Relaxed surfaces of AuGaTeSe (Cc)

Miller indices refer to the conventional cell with roughly a = 9.2 Å, b = 9.2 Å, c = 6.8 Å, beta = 132.6°. A slab's termination, or an adsorbate's site, needn't be the most stable one. Unless it was free, the lattice is the bulk crystal's, which may come from another functional.

A (010) slab (6 Au, 6 Ga, 6 Se and 6 Te atoms), relaxed in r2SCAN+rVV10:
24
Lattice="6.889 0 0 -0.508 6.8111 0 0 0 26.4577" pbc="T T F"
Se 1.197 6.779 6.907
Te 4.299 3.389 7.407
Ga 3.308 1.05 8.118
Au 6.599 3.388 8.596
Au 6.33 6.769 8.581
Ga 3.648 4.297 9.804
Te 4.701 0.016 10.067
Se 1.515 3.191 10.232
Se 4.937 3.216 11.625
Te 0.643 6.791 11.957
Ga 0.225 4.208 12.083
Au 2.986 6.793 13.09
Au 3.24 3.388 13.368
Ga 0.479 0.802 14.374
Te 0.897 3.385 14.5
Se 4.683 6.622 14.832
Se 1.261 6.597 16.225
Te 4.447 3.422 16.39
Ga 3.902 0.892 16.654
Au 6.584 3.364 17.876
Au 6.345 6.794 17.862
Ga 3.054 4.455 18.34
Te 4.045 6.795 19.05
Se 1.451 3.374 19.55

A (11-1) slab (6 Au, 6 Ga, 6 Se and 6 Te atoms), relaxed in r2SCAN+rVV10 with the first 8 atoms held:
24
Lattice="6.4985 0 0 -3.1786 5.9689 0 0 0 28.7659" pbc="T T F"
Se 0.241 0.517 12.601
Ga -1.598 4.421 12.725
Te 3.247 2.441 13.131
Ga 4.828 0.554 14.104
Te 0.189 4.435 14.678
Au 2.906 2.864 15.677
Au -1.738 5.741 15.847
Se -0.496 1.22 16.165
Se 0.264 3.884 6.898
Te -3.064 5.883 7.692
Ga 1.355 2.181 8.046
Ga -1.372 4.1 8.614
Te 3.703 1.908 9.139
Au 6.218 0.273 10.243
Au 1.712 3.045 10.488
Se -0.21 4.604 10.718
Se 3.48 3.139 18.016
Ga 4.717 1.032 18.247
Te 0.028 5.001 19.008
Ga 1.739 3.129 19.73
Te 0.138 1.067 20.032
Au 2.937 0.677 21.033
Au 4.955 2.609 21.229
Se 2.675 3.085 21.97

A (110) slab (6 Au, 6 Ga, 6 Se and 6 Te atoms), relaxed in r2SCAN+rVV10 with the first 10 atoms held:
24
Lattice="6.4985 0 0 -3.3822 6.0016 0 0 0 29.7078" pbc="T T F"
Au -0.21 3.812 11.696
Se 3.623 0.043 12.571
Ga 1.712 1.429 13.155
Se 2.886 3.581 13.395
Ga 1.58 5.309 14.504
Au 4.823 2.695 14.585
Te 0.251 1.093 15.294
Te -0.073 4.864 16.476
Au 2.968 1.358 17.137
Se 3.42 3.59 18.012
Se 0.047 2.197 7.195
Se 3.014 0.104 7.766
Ga -1.083 3.901 8.304
Ga 1.64 1.753 8.926
Au 1.459 5.211 9.143
Te 3.358 3.577 9.858
Te 0.129 1.312 11.034
Ga 1.489 4.92 18.669
Se -0.39 1.026 19.256
Ga 4.628 2.836 20.03
Au 1.927 1.016 20.624
Te -0.118 4.675 20.685
Au 2.927 5.213 21.14
Te 3.167 2.793 22.162

A (021) slab (8 Au, 8 Ga, 8 Se and 8 Te atoms), relaxed in r2SCAN+rVV10 with the first 12 atoms held:
32
Lattice="6.7625 0 0 0.0598 9.333 0 0 0 26.7927" pbc="T T F"
Te 6.678 0.771 11.851
Se 0.597 5.691 12.036
Te 3.113 3.105 12.072
Au 5.17 4.671 12.382
Se 3.397 8.028 12.699
Ga 4.269 0.93 12.938
Ga 0.946 7.929 12.923
Au 0.449 2.346 13.855
Te 3.683 5.456 15.213
Se 4.305 1.044 15.399
Te 0.118 7.791 15.434
Au 2.116 0.024 15.744
Se 3.348 1.086 8.355
Au 1.169 2.242 8.542
Se 6.024 3.717 8.611
Te 2.807 5.494 8.585
Te 6.042 7.815 8.799
Au 1.618 8.901 9.27
Ga 3.787 3.168 9.483
Ga 0.381 5.649 9.561
Au 3.78 7.248 10.341
Se 0.373 3.331 16.092
Ga 4.684 3.303 16.248
Ga 1.273 5.56 16.291
Au 4.422 7.019 17.172
Ga 1.961 8.442 18.194
Se 1.372 6.085 18.688
Te 3.948 3.337 18.825
Au 5.907 5.052 18.826
Ga 5.214 1.074 18.875
Se 4.204 8.329 19.266
Te 0.891 1.157 19.393
